Relaxed crystal structures

CrWO4 (Cmmm), relaxed in r2SCANh:
{"group": "Cmmm", "cell": {"a": 6.716, "b": 6.446, "c": 5.778}, "sites": [["Cr", "2b", 0.5, 0, 0], ["Cr", "2c", 0.5, 0, 0.5], ["W", "4k", 0, 0, 0.2311], ["O", "4g", 0.2161, 0, 0], ["O", "4h", 0.1934, 0, 0.5], ["O", "8n", 0, 0.2943, 0.2489]]}

CrWO4 (C2/m), relaxed in r2SCAN:
{"group": "C2/m", "cell": {"a": 9.29, "b": 5.791, "c": 4.659, "beta": 91.91}, "sites": [["W", "4g", 0, 0.2715, 0], ["Cr", "4i", 0.2411, 0, 0.5093], ["O", "8j", 0.1463, 0.255, 0.2965], ["O", "4i", 0.3872, 0, 0.2159], ["O", "4i", 0.0946, 0, 0.8083]]}
